Relaxed point defects in Cu4Al4Si7Se10S8 (P1)

Each is one defect in a periodic cell, named by the atoms that it adds and removes. Nearby atoms may have rearranged, and its site needn't be the most stable one. Unless it was free, the lattice is the bulk crystal's, which may come from another functional.

Si in place of one Se atom (Al8Cu8S16Se19Si15, charge -1, atomic moments summing to 0.4 μB), loosely relaxed in r2SCAN:
66
Lattice="7.5808 7.5804 -0.0076 -7.5822 7.5819 0.0017 1.8863 -1.8992 12.9852" pbc="T T T"
Si -7.549 7.555 0.004
Se -0.003 11.381 0.02
Se -0.079 3.773 0.051
Si 0.011 1.925 1.424
Si -0.026 5.635 1.416
Si -0.088 9.503 1.442
Si 0.003 13.196 1.395
Se 1.994 1.899 2.606
Se -1.943 5.606 2.643
Se 5.652 5.72 2.621
Se 2.001 9.478 2.554
Se 5.612 9.477 2.595
Se -5.683 5.687 2.676
Se 1.895 5.696 2.658
Si -1.999 9.571 2.68
Al -1.856 7.604 3.992
Al 1.806 11.313 4.049
Cu -1.91 11.362 4.046
Cu -1.842 3.741 4.141
Al 1.831 3.785 4.08
Cu -5.737 7.611 4.133
Al 5.763 7.598 4.064
Cu 1.82 7.651 4.114
S 3.748 3.878 5.316
S -3.768 7.457 5.315
S 3.818 7.517 5.285
S 3.736 11.391 5.299
S -0.017 0.07 5.445
S 0.016 3.706 5.444
S -0.037 7.614 5.44
S -0.022 11.271 5.395
Si -3.814 5.647 6.418
Si 3.774 5.699 6.424
Si -0.019 9.446 6.516
Si 0.003 1.888 6.565
S -1.99 5.637 7.548
S 5.606 5.66 7.537
S -5.627 5.671 7.565
S 1.963 5.714 7.563
S -1.821 1.923 7.699
S 1.829 1.858 7.694
S -1.833 9.501 7.674
S 1.809 9.451 7.668
Cu -1.924 7.507 8.839
Al 1.916 -0.089 8.898
Cu 1.925 3.849 8.87
Al 5.68 3.845 8.892
Al -1.9 3.851 8.924
Al 1.902 7.531 8.9
Cu 5.657 7.51 8.851
Cu 1.939 11.409 8.884
Se -0.002 0.009 10.32
Se -0.015 7.616 10.316
Se 0.008 11.332 10.339
Se 3.807 3.669 10.379
Se 0.013 3.774 10.359
Se -3.786 7.682 10.367
Se 3.79 7.676 10.368
Se 3.818 11.269 10.41
Si 3.839 5.67 11.533
Si -3.734 5.701 11.559
Si -0.019 5.709 11.587
Si 7.547 5.677 11.571
Se -1.884 5.842 12.943
Se 5.682 5.796 12.916
Si 1.927 5.676 12.977

Si in place of one S atom (Al8Cu8S15Se20Si15, charge +2), loosely relaxed in r2SCAN:
66
Lattice="7.5808 7.5804 -0.0076 -7.5822 7.5819 0.0017 1.8863 -1.8992 12.9852" pbc="T T T"
Si 0.028 7.588 0.001
Se -0.132 3.835 0.056
Se -0.161 11.36 0.062
Si 0.027 13.271 1.332
Si -0.012 1.969 1.396
Si -0.001 5.672 1.433
Si 0.007 9.537 1.442
Se -5.576 5.814 2.476
Se 1.977 1.958 2.558
Se 5.7 5.773 2.604
Se 5.576 9.545 2.572
Se -1.919 5.748 2.689
Se 1.908 5.76 2.692
Se -1.922 9.516 2.745
Se 1.883 9.587 2.766
Al 1.771 3.805 4.046
Al 5.766 7.687 4.043
Cu -1.986 11.483 4.023
Al 1.782 11.643 4.02
Cu -1.841 3.806 4.131
Cu -5.727 7.643 4.056
Al -1.81 7.584 4.201
Cu 1.799 7.634 4.198
S 3.697 11.433 5.249
S 3.732 3.773 5.3
S -3.801 7.49 5.336
S 3.855 7.476 5.302
S 0.002 0.09 5.381
S 0.001 3.735 5.464
S -0.018 7.746 5.559
Si -0.282 11.644 5.632
Si -3.832 5.639 6.42
Si 3.844 5.628 6.356
Si 0.005 1.89 6.556
Si -0.092 9.537 6.766
S 5.826 5.42 7.388
S 2.094 5.621 7.547
S 1.869 13.161 7.505
S -2.033 5.591 7.562
S 1.827 1.817 7.673
S -1.828 1.866 7.664
S 1.817 9.458 7.746
S -1.934 9.409 7.838
Cu 5.756 7.339 8.7
Al 1.849 -0.133 8.874
Al -1.926 3.784 8.942
Cu 1.936 3.784 8.881
Cu -1.92 7.393 8.917
Al 1.936 7.469 8.868
Al 5.668 3.741 9.039
Cu 1.952 11.422 8.952
Se 3.894 7.592 10.233
Se 0.016 3.736 10.342
Se -3.836 7.632 10.332
Se 0.035 7.568 10.304
Se 7.54 7.599 10.297
Se 0.021 11.324 10.418
Se 3.773 3.664 10.459
Se 3.807 11.218 10.46
Si -3.743 5.682 11.54
Si -0.035 5.67 11.573
Si 3.857 5.692 11.555
Si 7.5 5.707 11.585
Si 1.89 -1.87 12.937
Se -1.894 5.858 12.909
Se 5.662 5.838 12.967

Si in place of one S atom (Al8Cu8S15Se20Si15, charge -2), loosely relaxed in r2SCAN:
66
Lattice="7.5808 7.5804 -0.0076 -7.5822 7.5819 0.0017 1.8863 -1.8992 12.9852" pbc="T T T"
Se -0.196 3.814 0.038
Se -0.103 11.369 0.038
Si -0.032 1.948 1.389
Si -0.032 5.647 1.438
Si 0.016 9.514 1.402
Si 0.017 13.221 1.419
Se 2.018 9.531 2.542
Se 1.92 1.88 2.573
Se 1.919 5.651 2.645
Se 5.658 5.678 2.643
Se -1.93 9.474 2.563
Se 5.583 9.491 2.587
Se -1.921 5.723 2.686
Se -5.686 5.756 2.712
Cu 1.877 7.644 4.043
Al 1.806 3.728 4.083
Cu -1.898 3.792 4.124
Al 5.752 7.607 4.053
Cu -1.834 11.325 4.104
Al 1.877 11.378 4.087
Al -1.907 7.639 4.192
Cu -5.767 7.661 4.195
S 3.754 3.831 5.299
S 3.815 7.503 5.277
S 3.739 11.397 5.338
S -0.013 3.697 5.432
S 0.061 7.681 5.406
S 0.035 11.289 5.422
S -0.08 0.075 5.465
Si -3.878 7.9 5.454
Si -3.825 5.851 6.332
Si 3.787 5.672 6.399
Si 0.054 9.468 6.543
Si -0.058 1.894 6.58
S 5.607 5.649 7.534
S 1.973 5.685 7.543
S -1.978 5.62 7.552
S 1.956 13.192 7.597
S -1.876 1.928 7.72
S 1.862 9.44 7.717
S -1.757 9.515 7.706
S 1.727 1.881 7.759
Al 1.927 -0.134 8.844
Cu -1.921 7.489 8.816
Al -1.926 3.879 8.919
Cu 1.906 3.867 8.906
Al 5.708 3.85 8.906
Al 1.908 7.496 8.895
Cu 5.665 7.503 8.85
Cu 1.948 11.389 8.938
Se 0.007 -0.002 10.311
Se -0.007 7.598 10.316
Se -3.787 7.679 10.348
Se 3.814 3.671 10.383
Se -0.006 3.771 10.376
Se 3.795 7.66 10.365
Se 0 11.308 10.384
Se 3.823 11.257 10.461
Si 3.842 5.67 11.533
Si -3.747 5.711 11.551
Si -0.03 5.701 11.593
Si 7.543 5.678 11.564
Se 5.675 5.804 12.918
Se -1.905 5.857 12.929
Si -5.679 5.671 12.978
Si 1.929 5.662 12.979

Si in place of one S atom (Al8Cu8S15Se20Si15, charge +1, atomic moments summing to 0.6 μB), loosely relaxed in r2SCAN:
66
Lattice="7.5808 7.5804 -0.0076 -7.5822 7.5819 0.0017 1.8863 -1.8992 12.9852" pbc="T T T"
Si 0.043 7.595 0.006
Se -0.137 3.829 0.055
Se -0.13 11.359 0.062
Si -0.023 1.96 1.399
Si -0.008 5.672 1.428
Si 0.021 13.256 1.36
Si 0.01 9.542 1.458
Se -5.583 5.806 2.502
Se 1.956 1.959 2.571
Se 5.658 5.767 2.572
Se 5.576 9.528 2.584
Se -1.925 5.725 2.678
Se 1.899 5.75 2.685
Se -1.981 9.476 2.652
Se 1.875 9.604 2.79
Al 5.766 7.654 4.044
Cu -2.055 11.429 3.977
Cu -1.852 3.799 4.128
Al 1.734 3.81 4.058
Cu -5.716 7.638 4.073
Al 1.78 11.664 4.104
Al -1.821 7.593 4.159
Cu 1.803 7.63 4.183
S 3.675 3.778 5.284
S -3.857 3.888 5.29
S -3.777 7.515 5.34
S 3.852 7.469 5.3
S 0.003 0.086 5.391
S -0.023 3.728 5.473
S -0.037 7.704 5.528
Si -0.328 11.48 5.451
Si 3.835 5.619 6.36
Si -3.789 5.675 6.456
Si 0.004 1.885 6.565
Si -0.111 9.505 6.72
S 5.806 5.419 7.371
S -1.979 5.611 7.584
S 2.079 5.647 7.552
S -5.634 5.66 7.56
S 1.835 1.84 7.681
S -1.819 1.866 7.688
S 1.8 9.456 7.718
S -1.924 9.404 7.852
Cu 5.754 7.324 8.704
Al 1.91 -0.092 8.911
Al -1.912 3.797 8.947
Cu 1.937 3.806 8.877
Cu -1.914 7.403 8.946
Al 1.943 7.493 8.872
Cu 1.936 11.422 8.919
Al 5.673 3.76 9.007
Se 3.895 7.614 10.246
Se 0.047 7.578 10.323
Se 7.556 7.592 10.288
Se 0.028 3.746 10.353
Se 3.783 3.686 10.447
Se -3.802 7.665 10.398
Se 3.804 11.236 10.441
Se 0.021 11.328 10.403
Si -3.735 5.682 11.557
Si -0.023 5.68 11.586
Si 3.864 5.707 11.55
Si 7.516 5.704 11.58
Se -1.885 5.825 12.925
Si -5.685 5.693 12.954
Se 5.672 5.843 12.958

Si in place of one S atom (Al8Cu8S15Se20Si15, charge -1, atomic moments summing to 0.4 μB), loosely relaxed in r2SCAN:
66
Lattice="7.5808 7.5804 -0.0076 -7.5822 7.5819 0.0017 1.8863 -1.8992 12.9852" pbc="T T T"
Se -0.222 3.833 0.04
Se -0.049 11.404 0.036
Si -0.062 1.964 1.378
Si -0.029 5.664 1.43
Si 0.05 9.542 1.387
Si 0.006 13.244 1.42
Se 1.906 1.919 2.538
Se -1.907 9.517 2.543
Se 1.918 5.676 2.637
Se 5.65 5.687 2.638
Se 2.032 9.546 2.56
Se 5.567 9.5 2.595
Se -1.907 5.734 2.699
Se -5.698 5.764 2.716
Cu 1.893 7.653 4.046
Cu -1.879 3.79 4.129
Al 1.802 3.756 4.069
Al 5.737 7.61 4.055
Cu -5.864 7.714 4.139
Al -1.789 7.692 4.126
Cu -1.823 11.349 4.111
Al 1.856 11.39 4.097
Si -3.896 7.688 5.234
S -3.836 3.841 5.345
S 3.752 3.836 5.279
S 3.816 7.498 5.293
S -0.001 3.697 5.439
S 0.082 7.677 5.421
S 0.03 11.301 5.444
S 7.484 7.642 5.464
Si 3.786 5.663 6.406
Si -3.815 5.756 6.437
Si -0.032 1.888 6.575
Si 0.05 9.472 6.553
S 5.603 5.637 7.541
S 1.967 5.678 7.539
S -5.629 5.626 7.642
S -1.963 5.627 7.584
S 1.789 1.841 7.717
S -1.842 1.929 7.724
S 1.854 9.443 7.721
S -1.793 9.493 7.674
Cu -1.924 7.505 8.847
Cu 5.66 7.5 8.845
Al 1.898 -0.119 8.909
Cu 1.919 3.836 8.875
Al 5.676 3.83 8.905
Al -1.914 3.861 8.948
Al 1.91 7.489 8.896
Cu 1.94 11.381 8.956
Se -0.002 7.601 10.323
Se 7.56 7.582 10.332
Se 3.798 3.658 10.391
Se 0.014 3.767 10.372
Se -3.793 7.686 10.379
Se 3.793 7.655 10.366
Se -0.018 11.298 10.375
Se 3.821 11.253 10.467
Si 3.846 5.663 11.533
Si -3.74 5.705 11.565
Si -0.037 5.701 11.594
Si 7.519 5.661 11.57
Se -1.899 5.842 12.947
Se 5.666 5.786 12.936
Si -5.693 5.678 12.972
Si 1.93 5.677 12.973

Se in place of one Cu atom (Al8Cu7S16Se21Si14, charge +1), loosely relaxed in r2SCAN:
66
Lattice="7.5808 7.5804 -0.0076 -7.5822 7.5819 0.0017 1.8863 -1.8992 12.9852" pbc="T T T"
Se -0.199 3.812 0.001
Se -0.248 11.295 -0.004
Si -0.134 1.948 1.309
Si -0.078 13.163 1.298
Si -0.025 5.632 1.406
Si -0.032 9.487 1.415
Se 1.952 2.018 2.434
Se 2.006 13.08 2.369
Se 1.99 9.497 2.546
Se 1.937 5.629 2.603
Se 5.575 9.479 2.613
Se 5.684 5.636 2.668
Se -1.907 5.683 2.679
Se -1.96 9.426 2.658
Se -6.326 7.567 3.613
Cu 1.88 7.596 4.042
Cu -1.84 3.77 4.119
Al 5.734 7.577 4.062
Cu -1.82 11.308 4.138
Al 1.867 11.302 4.12
Al 1.828 3.83 4.164
Al -1.726 7.561 4.157
S 3.768 3.829 5.323
S -3.792 3.867 5.316
S 3.801 7.481 5.277
S -0.006 3.688 5.446
S -3.581 7.525 5.39
S 0.047 11.31 5.442
S 0.103 7.658 5.457
S 7.332 7.63 5.679
Si -3.699 5.716 6.45
Si 3.782 5.674 6.444
Si 0.062 9.48 6.581
Si -0.044 1.945 6.684
S -5.55 5.718 7.536
S -1.904 5.63 7.607
S 5.596 5.643 7.566
S 1.969 5.692 7.57
S 1.822 1.883 7.706
S -1.782 9.505 7.678
S 1.879 9.464 7.713
S -1.88 1.969 7.761
Al 1.938 -0.074 8.907
Al 5.677 3.831 8.924
Cu 1.929 3.855 8.908
Cu -1.905 7.525 8.858
Al 1.928 7.515 8.918
Cu 5.645 7.517 8.852
Cu 1.967 11.464 8.868
Al -1.918 3.873 9.008
Se -0.003 0.033 10.301
Se 0 7.613 10.328
Se 0.031 11.336 10.319
Se 3.806 3.67 10.418
Se 0.019 3.762 10.393
Se -3.769 7.71 10.385
Se 3.804 7.688 10.395
Se 3.782 11.276 10.462
Si 3.855 5.686 11.538
Si 7.513 5.687 11.518
Si -3.745 5.722 11.551
Si -0.028 5.706 11.585
Se 5.693 5.791 12.919
Se -1.902 5.853 12.925
Si 1.867 13.239 12.922
Si 1.926 5.654 12.972

Se in place of one Cu atom (Al8Cu7S16Se21Si14, charge -1), loosely relaxed in r2SCAN:
66
Lattice="7.5808 7.5804 -0.0076 -7.5822 7.5819 0.0017 1.8863 -1.8992 12.9852" pbc="T T T"
Si 0.02 7.547 0.067
Se -0.141 11.35 0.105
Si -0.21 1.986 1.097
Se 1.975 2.529 1.29
Si -0.118 5.604 1.461
Si 0.035 9.508 1.483
Si -0.009 13.185 1.498
Se 2.042 9.469 2.615
Se -1.874 1.916 2.68
Se 1.806 5.594 2.738
Se -1.999 5.71 2.745
Se 5.612 5.684 2.684
Se -1.935 9.479 2.671
Se -5.744 5.762 2.777
Se 2.335 1.545 3.365
Cu 1.859 7.576 4.116
Al 5.82 7.582 4.13
Al 1.841 11.376 4.079
Al 1.887 3.675 4.243
Cu -1.808 3.801 4.193
Al -1.828 7.602 4.182
Cu -1.803 11.379 4.18
S -3.814 3.829 5.341
S 3.841 7.548 5.313
S 3.826 3.937 5.413
S -3.709 7.469 5.417
S -0.015 0.041 5.519
S 0.021 3.702 5.542
S 0.028 7.642 5.48
S 0.054 11.28 5.487
Si -3.755 5.659 6.474
Si 3.834 5.757 6.492
Si -0.038 1.837 6.597
Si 0.023 9.458 6.596
S -1.954 5.629 7.626
S -5.582 5.659 7.602
S 2.002 5.727 7.602
S 5.641 5.689 7.628
S 1.798 1.827 7.742
S -1.859 1.91 7.749
S 1.839 9.425 7.749
S -1.824 9.479 7.7
Al 1.924 -0.111 8.941
Cu 1.96 3.832 8.857
Al 5.64 3.828 8.906
Cu -1.922 7.509 8.907
Cu 5.631 7.54 8.928
Cu 1.945 11.404 8.92
Al -1.927 3.828 8.957
Al 1.905 7.505 8.983
Se 0.031 3.789 10.295
Se -0.026 11.252 10.317
Se 3.786 3.644 10.425
Se 7.573 7.523 10.353
Se -0.023 7.6 10.396
Se -3.787 7.655 10.442
Se 3.785 7.658 10.466
Se 3.8 11.222 10.451
Si -3.777 5.646 11.595
Si 3.809 5.638 11.589
Si 7.516 5.568 11.551
Si -0.021 5.654 11.607
Se 1.196 2.027 12.925
Se -1.887 5.646 12.933
Se 5.674 5.706 12.928
Si 1.828 13.155 12.963

Se in place of one Cu atom (Al8Cu7S16Se21Si14, charge -3), loosely relaxed in r2SCAN:
66
Lattice="7.5808 7.5804 -0.0076 -7.5822 7.5819 0.0017 1.8863 -1.8992 12.9852" pbc="T T T"
Se -0.142 3.832 0.127
Si -0.047 7.61 0.065
Se 0.236 11.528 0.131
Si -0.002 15.13 0.076
Se -2.723 9.657 0.287
Si -0.588 9.623 1.298
Si 0.026 1.954 1.47
Si 0.007 5.698 1.485
Si 0.042 13.262 1.551
Se 2.021 1.923 2.62
Se 1.884 9.511 2.578
Se 1.903 5.725 2.741
Se 5.63 9.505 2.659
Se 5.727 5.628 2.775
Se -1.891 5.775 2.762
Se -5.665 5.717 2.866
Se -1.718 9.826 3.303
Al 1.856 3.784 4.134
Al 5.778 7.578 4.088
Cu 1.848 7.744 4.146
Al 1.821 11.243 4.122
Cu -1.815 3.82 4.174
Cu -5.694 7.687 4.198
Al -1.724 7.69 4.204
S 3.784 3.867 5.276
S 3.857 7.502 5.328
S -3.795 3.877 5.351
S -3.702 7.537 5.38
S 0.005 0.111 5.486
S 0.044 3.712 5.502
S 0.061 7.603 5.598
S 0.158 11.328 5.623
Si 3.832 5.641 6.405
Si -3.781 5.696 6.471
Si 0.03 1.898 6.64
Si 0.08 9.491 6.608
S -1.983 5.664 7.608
S 2.061 5.656 7.576
S 5.635 5.651 7.587
S -5.607 5.782 7.593
S 1.901 9.425 7.729
S -1.791 9.524 7.723
S -1.794 1.933 7.752
S 1.849 1.865 7.804
Cu 1.811 11.464 8.802
Al 1.98 7.466 8.888
Cu 5.695 7.509 8.901
Cu -1.919 7.554 8.881
Al 1.998 -0.071 9.04
Al -1.863 3.866 8.997
Cu 1.886 3.87 8.983
Al 5.677 3.852 8.955
Se 0.071 7.594 10.197
Se 3.686 11.191 10.231
Se 0.028 0.014 10.407
Se -0.007 3.933 10.421
Se 3.822 7.652 10.424
Se 0.001 11.327 10.394
Se 3.805 3.682 10.463
Se -3.699 7.547 10.546
Si -3.817 5.45 11.622
Si 3.797 5.686 11.632
Si 7.536 5.664 11.648
Si -0.23 5.968 11.887
Se -2.138 4.849 12.952
Se 5.666 5.782 12.977

Se in place of one Cu atom (Al8Cu7S16Se21Si14, charge -2, atomic moments summing to 0.7 μB), relaxed in r2SCAN:
66
Lattice="7.5808 7.5804 -0.0076 -7.5822 7.5819 0.0017 1.8863 -1.8992 12.9852" pbc="T T T"
Se -3.984 7.015 0.035
Se 3.766 7.671 0.01
Se -0.15 3.821 0.136
Si -0.001 7.597 0.065
Se 0.383 11.553 0.126
Si 0 15.141 0.063
Se -2.489 9.896 0.193
Si -0.291 9.63 1.336
Si 0.01 1.945 1.466
Si 0.011 5.685 1.488
Si 0.081 13.285 1.551
Se 1.993 1.939 2.635
Se 1.875 9.519 2.606
Se 1.912 5.714 2.734
Se 5.616 9.468 2.658
Se 5.774 5.582 2.781
Se -1.899 5.718 2.751
Se -5.624 5.749 2.863
Se -1.845 9.645 3.079
Al 5.786 7.546 4.095
Al 1.815 11.305 4.144
Cu -1.834 3.766 4.184
Al 1.84 3.796 4.162
Al -1.757 7.606 4.216
Cu -5.703 7.707 4.232
Cu 1.849 7.707 4.156
S 3.773 3.865 5.301
S 3.853 7.511 5.331
S -3.81 3.839 5.374
S -3.72 7.517 5.414
S 0 0.101 5.507
S 0.018 3.714 5.513
S 0.045 11.277 5.512
S 0.05 7.594 5.574
Si 3.803 5.651 6.419
Si -3.799 5.667 6.487
Si 0.014 1.898 6.647
Si 0.051 9.485 6.586
S -1.989 5.643 7.611
S -5.63 5.733 7.602
S 2.016 5.674 7.584
S 5.619 5.655 7.58
S 1.869 9.431 7.725
S -1.801 9.526 7.715
S -1.806 1.929 7.774
S 1.836 1.875 7.798
Cu 1.849 11.433 8.847
Al 5.677 3.856 8.946
Cu -1.969 7.542 8.851
Al 1.958 7.482 8.907
Cu 5.678 7.501 8.909
Al 1.949 -0.076 9.007
Al -1.863 3.858 9.013
Cu 1.882 3.869 8.973
Se 0.001 7.606 10.206
Se 3.72 11.211 10.304
Se 0.008 0.002 10.407
Se 3.806 3.666 10.446
Se -0.005 3.942 10.447
Se 3.803 7.648 10.43
Se -0.004 11.333 10.403
Se -3.743 7.584 10.499
Si -3.804 5.529 11.617
Si 3.812 5.66 11.614
Si 7.518 5.663 11.66
Si -0.173 5.96 11.872

Se in place of one Cu atom (Al8Cu7S16Se21Si14, charge +2, atomic moments summing to 0.7 μB), loosely relaxed in r2SCAN:
66
Lattice="7.5808 7.5804 -0.0076 -7.5822 7.5819 0.0017 1.8863 -1.8992 12.9852" pbc="T T T"
Se -0.19 3.793 0.023
Se -0.119 11.404 0.008
Si 0.092 9.553 1.311
Si -0.03 1.94 1.382
Si -0.032 5.645 1.372
Si 0.012 13.27 1.368
Se 5.641 5.795 2.505
Se 2.028 9.474 2.518
Se 1.94 1.924 2.57
Se -5.643 5.75 2.605
Se -1.957 5.7 2.621
Se 1.888 5.689 2.597
Se -1.95 9.415 2.565
Se 5.587 9.484 2.589
Al 1.987 11.389 3.935
Al 1.638 3.796 4.009
Cu 1.851 7.612 4.047
Cu -1.858 3.789 4.081
Al -1.813 7.524 4.147
Cu -5.749 7.646 4.113
Al 5.768 7.598 4.065
Se -1.817 10.88 4.542
S -3.797 3.856 5.307
S -3.765 7.525 5.312
S 3.8 7.493 5.254
S -0.017 0.066 5.438
S 3.409 3.819 5.438
S 0.047 7.637 5.42
S -0.072 3.725 5.459
S 0.299 11.245 5.495
Si -3.796 5.695 6.445
Si 3.687 5.718 6.441
Si -0.031 1.885 6.57
Si 0.123 9.384 6.639
S 5.568 5.609 7.463
S -5.615 5.697 7.558
S -1.972 5.663 7.555
S 1.904 5.733 7.604
S -1.861 1.917 7.684
S 1.789 1.871 7.703
S 1.929 9.421 7.744
S -1.745 9.506 7.679
Cu 5.677 7.467 8.796
Al 1.903 -0.064 8.91
Al -1.919 3.843 8.92
Cu 1.917 3.854 8.889
Al 5.671 3.859 8.917
Cu -1.895 7.529 8.861
Cu 1.941 11.437 8.888
Al 1.925 7.51 8.988
Se -0.032 0.029 10.315
Se 0 3.765 10.347
Se 0.009 11.345 10.329
Se 3.797 3.668 10.394
Se -3.775 7.706 10.378
Se -0.023 7.659 10.376
Se 3.848 7.671 10.383
Se 3.801 11.273 10.417
Si -3.733 5.712 11.533
Si 3.858 5.673 11.529
Si -0.072 5.696 11.557
Si 7.532 5.69 11.551
Si -5.672 5.692 12.937
Si 1.892 5.664 12.93
Se -1.904 5.787 12.939
Se 5.682 5.769 12.916

Se in place of one Al atom (Al7Cu8S16Se21Si14, charge +1), loosely relaxed in r2SCAN:
66
Lattice="7.5808 7.5804 -0.0076 -7.5822 7.5819 0.0017 1.8863 -1.8992 12.9852" pbc="T T T"
Se -0.266 3.817 0.1
Si 0.091 9.535 1.299
Si -0.029 1.932 1.432
Si 0.032 5.671 1.414
Si -0.004 13.236 1.389
Se -1.954 9.606 2.381
Se 2.019 9.496 2.535
Se 1.949 1.881 2.602
Se -5.659 5.682 2.612
Se 1.939 5.663 2.643
Se 5.661 5.692 2.639
Se 5.582 9.48 2.63
Se -1.919 5.695 2.697
Cu -1.835 11.311 4.048
Al 1.826 11.358 4.042
Cu -1.828 3.801 4.095
Al 1.812 3.754 4.095
Cu -5.856 7.559 4.116
Cu 1.927 7.632 4.066
Al 5.758 7.586 4.094
Se -1.785 7.79 4.147
S -3.852 3.845 5.293
S 3.768 3.827 5.278
S 3.844 7.496 5.311
S -4.055 7.49 5.444
S 0.018 11.254 5.393
S 0.007 3.71 5.458
S 0.227 7.611 5.499
S 7.519 7.626 5.481
Si 3.813 5.653 6.421
Si -3.913 5.642 6.475
Si -0.028 1.885 6.585
Si 0.092 9.478 6.586
S 5.627 5.635 7.547
S -2.043 5.657 7.524
S 1.992 5.683 7.543
S -1.774 9.478 7.642
S 1.876 13.205 7.63
S -1.856 1.929 7.699
S 1.794 1.853 7.708
S 1.902 9.457 7.719
Cu -1.932 7.509 8.836
Cu 5.657 7.507 8.845
Al 1.882 -0.09 8.924
Cu 1.93 3.842 8.87
Al 5.682 3.815 8.897
Al -1.926 3.867 8.913
Al 1.943 7.494 8.908
Cu 1.936 11.387 8.971
Se -0.031 0.029 10.349
Se 0.005 3.77 10.329
Se -0.003 7.607 10.288
Se 3.804 3.648 10.382
Se -3.796 7.697 10.366
Se 3.809 7.666 10.389
Se -0.015 11.312 10.375
Se 3.828 11.262 10.453
Si -3.735 5.716 11.548
Si -0.05 5.7 11.545
Si 3.86 5.654 11.516
Si 7.53 5.682 11.566
Si 1.92 5.659 12.923
Se -1.89 5.85 12.923
Se 5.675 5.763 12.92
Si -5.679 5.685 12.968
Se 1.764 9.502 12.974

Se in place of one Al atom (Al7Cu8S16Se21Si14, charge -1), loosely relaxed in r2SCAN:
66
Lattice="7.5808 7.5804 -0.0076 -7.5822 7.5819 0.0017 1.8863 -1.8992 12.9852" pbc="T T T"
Si 0.002 5.58 1.333
Si 0.08 9.548 1.298
Si 0.07 1.916 1.427
Si 0.068 13.235 1.381
Se -2.074 5.503 2.294
Se -1.981 9.654 2.303
Se 5.699 5.67 2.594
Se 1.988 9.476 2.59
Se 5.646 9.469 2.578
Se 1.993 1.842 2.682
Se -5.658 5.721 2.7
Se 1.841 5.693 2.699
Se -1.389 7.592 3.443
Cu -1.891 3.834 4.049
Cu -1.827 11.321 4.049
Al 1.809 3.763 4.095
Al 5.786 7.576 4.055
Al 1.832 11.352 4.078
Cu 1.891 7.669 4.194
Cu -5.756 7.565 4.258
S 3.776 3.825 5.275
S -3.844 3.872 5.302
S 3.878 7.476 5.289
S -0.033 3.724 5.415
S 0.009 11.25 5.403
S -0.065 0.063 5.486
S -3.905 7.535 5.518
S 0.157 7.612 5.636
Si 3.841 5.646 6.415
Si -3.912 5.733 6.452
Si -0.055 1.909 6.561
Si 0.087 9.445 6.588
S -2.034 5.633 7.541
S 5.652 5.633 7.555
S 2.033 5.668 7.553
S -1.869 1.933 7.703
S 1.754 1.883 7.706
S -1.768 9.522 7.693
S 1.88 13.165 7.651
S 1.9 9.504 7.76
Cu -1.911 7.508 8.806
Cu 5.672 7.508 8.844
Al 1.882 -0.104 8.852
Cu 1.926 3.844 8.899
Al 5.71 3.831 8.927
Al -1.924 3.874 8.912
Al 1.939 7.517 8.861
Cu 1.918 11.39 9.03
Se -0.008 0.018 10.333
Se 0.01 7.606 10.275
Se -3.795 7.69 10.301
Se 3.816 3.667 10.397
Se 0.001 3.771 10.357
Se 3.806 7.674 10.357
Se -0.022 11.309 10.45
Se 3.846 11.267 10.464
Si -3.734 5.732 11.515
Si 3.861 5.681 11.512
Si -0.027 5.716 11.55
Si 7.54 5.701 11.595
Si 1.94 5.647 12.934
Se 5.666 5.845 12.932
Se -1.898 5.921 12.887
Se 1.991 9.531 12.949
Se 1.982 1.806 12.975
Si -5.639 5.685 12.971

Se in place of one Al atom (Al7Cu8S16Se21Si14, charge -3), loosely relaxed in r2SCAN:
66
Lattice="7.5808 7.5804 -0.0076 -7.5822 7.5819 0.0017 1.8863 -1.8992 12.9852" pbc="T T T"
Se -0.208 3.725 0.041
Si -0.081 7.639 0.014
Se -0.263 11.306 0.099
Si -0.026 5.634 1.33
Si -0.046 1.852 1.395
Si -0.075 13.224 1.361
Si -0.134 9.498 1.505
Se 1.924 5.658 2.519
Se 1.955 1.902 2.56
Se -1.928 5.672 2.615
Se 5.589 9.436 2.636
Se 1.898 9.505 2.593
Se 1.865 13.247 2.584
Se 5.627 5.671 2.657
Se -2.095 9.485 2.686
Al 1.838 3.796 4.023
Cu 1.844 7.557 3.994
Cu -1.827 3.765 4.077
Cu -5.762 7.596 4.053
Al -1.827 7.574 4.071
Al 5.739 7.558 4.11
Al 1.755 11.365 4.07
Cu -1.873 11.369 4.169
S -3.833 3.858 5.218
S -3.782 7.489 5.237
S 3.775 7.503 5.215
S 3.702 3.877 5.279
S 0.013 7.619 5.324
S 0.006 0.052 5.434
S 0.032 3.69 5.388
S -0.002 11.283 5.441
Si -3.777 5.671 6.36
Si 0.038 1.882 6.541
Si 3.838 5.713 6.455
Si -0.085 9.415 6.549
S -1.928 5.664 7.426
S 5.535 5.59 7.543
S -5.57 5.654 7.483
S 1.93 5.704 7.489
S 1.873 9.346 7.497
S -1.792 1.946 7.641
S -1.791 9.508 7.648
S 1.833 1.852 7.712
Cu 2.29 11.288 8.573
Cu -1.918 7.528 8.705
Cu 5.562 7.487 8.721
Al -1.785 3.898 8.814
Al 1.883 7.511 8.83
Al 1.851 -0.136 8.882
Cu 2.001 3.913 8.865
Se 7.496 7.451 10.227
Se 0.06 3.794 10.313
Se -0.053 7.621 10.253
Se -3.801 7.656 10.271
Se 3.716 7.804 10.289
Se -3.535 3.682 10.368
Se 1.138 11.315 10.595
Se 3.544 3.856 10.704
Se 6.25 3.696 10.752
Si -3.811 5.7 11.492
Si -0.09 5.733 11.537
Si 7.281 5.543 11.57
Si 3.701 5.905 11.623
Si 9.329 5.609 12.859
Se -1.962 5.869 12.888
Se 5.511 6.332 12.952
